Relaxed crystal structures

ZnNi3O4 (R-3m), relaxed in r2SCAN:
{"group": "R-3m", "cell": {"a": 2.968, "c": 28.949}, "sites": [["Zn", "3a", 0, 0, 0], ["Ni", "3b", 0, 0, 0.5], ["Ni", "6c", 0, 0, 0.249], ["O", "6c", 0, 0, 0.1256], ["O", "6c", 0, 0, 0.3763]]}

ZnFe2TcO6 (R3), relaxed in r2SCAN:
{"group": "R3", "cell": {"a": 5.106, "c": 13.826}, "sites": [["Fe", "3a", 0, 0, 0.143], ["Tc", "3a", 0, 0, 0.3503], ["Fe", "3a", 0, 0, 0.6515], ["Zn", "3a", 0, 0, 0.8653], ["O", "9b", 0.2914, -0.0161, 0.2539], ["O", "9b", 0.686, 0.9991, 0.751]]}

ZnMnTc2O6 (R3), relaxed in r2SCAN:
{"group": "R3", "cell": {"a": 5.234, "c": 13.656}, "sites": [["Tc", "3a", 0, 0, 0], ["Tc", "3a", 0, 0, 0.5023], ["Mn", "3a", 0, 0, 0.2862], ["Zn", "3a", 0, 0, 0.7779], ["O", "9b", 0.0374, 0.3441, 0.0781], ["O", "9b", 0.6569, 0.9542, 0.5783]]}

ZnFe2ReO6 (R3), relaxed in r2SCAN:
{"group": "R3", "cell": {"a": 5.097, "c": 14.005}, "sites": [["Fe", "3a", 0, 0, 0.143], ["Re", "3a", 0, 0, 0.3505], ["Fe", "3a", 0, 0, 0.6478], ["Zn", "3a", 0, 0, 0.8624], ["O", "9b", 0.2963, 0.9912, 0.2553], ["O", "9b", 0.6828, 0.0069, 0.7527]]}

ZnFe2RuO6 (R3), relaxed in r2SCAN:
{"group": "R3", "cell": {"a": 5.072, "c": 13.894}, "sites": [["Fe", "3a", 0, 0, 0.143], ["Ru", "3a", 0, 0, 0.3473], ["Fe", "3a", 0, 0, 0.6517], ["Zn", "3a", 0, 0, 0.8637], ["O", "9b", 0.2915, 0.9853, 0.2527], ["O", "9b", 0.6838, 0.0008, 0.7505]]}

ZnFe2TcO6 (R3), relaxed in r2SCAN+U:
{"group": "R3", "cell": {"a": 5.122, "c": 13.849}, "sites": [["Fe", "3a", 0, 0, 0.143], ["Tc", "3a", 0, 0, 0.3488], ["Fe", "3a", 0, 0, 0.6512], ["Zn", "3a", 0, 0, 0.8645], ["O", "9b", 0.2914, 0.9848, 0.2525], ["O", "9b", 0.6875, 1, 0.7495]]}

ZnFe2TcO6 (R3), relaxed in r2SCAN:
{"group": "R3", "cell": {"a": 5.109, "c": 27.592}, "sites": [["Tc", "3a", 0, 0, 0.0765], ["Fe", "3a", 0, 0, 0.1805], ["Fe", "3a", 0, 0, 0.3262], ["Zn", "3a", 0, 0, 0.4362], ["Tc", "3a", 0, 0, 0.5786], ["Fe", "3a", 0, 0, 0.6817], ["Zn", "3a", 0, 0, 0.8185], ["Fe", "3a", 0, 0, 0.9262], ["O", "9b", 0.7117, 0.0023, 0.1258], ["O", "9b", 0.3186, 0.0075, 0.374], ["O", "9b", 0.6885, -0.0011, 0.6256], ["O", "9b", 0.3169, 0.0051, 0.8779]]}

ZnFe2TcO6 (R-3), relaxed in r2SCAN:
{"group": "R-3", "cell": {"a": 5.139, "c": 27.449}, "sites": [["Zn", "6c", 0, 0, 0.0602], ["Tc", "6c", 0, 0, 0.1704], ["Fe", "6c", 0, 0, 0.3201], ["Fe", "6c", 0, 0, 0.4239], ["O", "18f", 0.3189, 0.0045, 0.1268], ["O", "18f", 0.6945, -0.0161, 0.3752]]}

ZnFe2TcO6 (R32), relaxed in r2SCAN:
{"group": "R32", "cell": {"a": 5.09, "c": 27.675}, "sites": [["Tc", "6c", 0, 0, 0.0516], ["Fe", "6c", 0, 0, 0.1967], ["Zn", "6c", 0, 0, 0.3045], ["Fe", "6c", 0, 0, 0.4485], ["O", "9d", 0.7075, 0, 0], ["O", "18f", 0.3171, 0.0043, 0.2482], ["O", "9e", 0.6909, 0, 0.5]]}
